Relaxed point defects in KCsGe2 (P23)

Each is one defect in a periodic cell, named by the atoms that it adds and removes. Nearby atoms may have rearranged, and its site needn't be the most stable one. Unless it was free, the lattice is the bulk crystal's, which may come from another functional.

One K vacancy (Cs16Ge32K15, net moment 1 μB), relaxed in r2SCAN:
63
Lattice="13.3096 0 0 0 13.3096 0 13.3096 13.3096 13.3096" pbc="T T T"
Ge 4.046 5.786 0.79
K 8.998 11.552 0.921
Ge 0.974 0.974 0.974
K 4.528 1.872 1.035
Ge 2.299 7.606 1.008
Ge 12.486 12.451 0.974
Ge 11.155 5.87 1.127
Ge 9.342 7.649 1.092
K 14.344 4.528 1.872
K 12.509 8.907 1.896
Cs 5.876 8.595 2.228
Ge 5.975 12.312 2.245
Cs 2.366 11.107 2.339
Ge 7.606 14.317 2.299
Cs 11.107 15.648 2.366
Cs 7.231 4.807 2.536
Ge 7.794 12.439 4.023
Ge 5.786 14.1 4.046
K 11.615 12.427 4.503
K 15.182 14.344 4.528
K 8.954 8.916 4.621
Cs 11.227 5.904 4.845
Cs 15.845 7.231 4.807
Ge 12.73 9.28 5.646
Ge 14.1 17.356 5.786
Ge 6.014 7.751 5.901
Ge 14.436 11.155 5.87
Cs 18.155 11.227 5.904
Cs 8.595 15.537 5.876
Ge 12.312 15.555 5.975
Ge 7.751 19.211 6.014
Cs 18.117 15.845 7.231
Ge 12.456 11.005 7.521
Ge 14.401 9.342 7.649
Cs 8.617 11.358 7.55
Ge 14.317 15.609 7.606
Ge 7.775 7.775 7.775
Ge 12.439 17.332 7.794
Ge 19.211 19.324 7.751
Cs 15.537 19.186 8.595
Cs 11.358 20.86 8.617
K 17.931 8.954 8.916
K 15.206 12.509 8.907
K 11.552 14.23 8.998
K 22.225 17.931 8.954
Ge 18.956 12.73 9.28
Ge 20.959 14.401 9.342
Ge 20.831 12.456 11.005
Cs 11.095 11.095 11.095
Cs 15.648 15.676 11.107
Ge 19.18 14.436 11.155
Cs 19.214 18.155 11.227
Cs 20.86 21.927 11.358
K 12.427 17.813 11.615
K 14.23 22.308 11.552
Ge 15.555 19.285 12.312
Ge 17.332 21.103 12.439
K 17.813 24.925 12.427
Ge 14.283 12.486 12.451
Ge 25.761 14.283 12.486
K 22.217 15.206 12.509
Ge 24.315 20.831 12.456
Ge 22.59 18.956 12.73
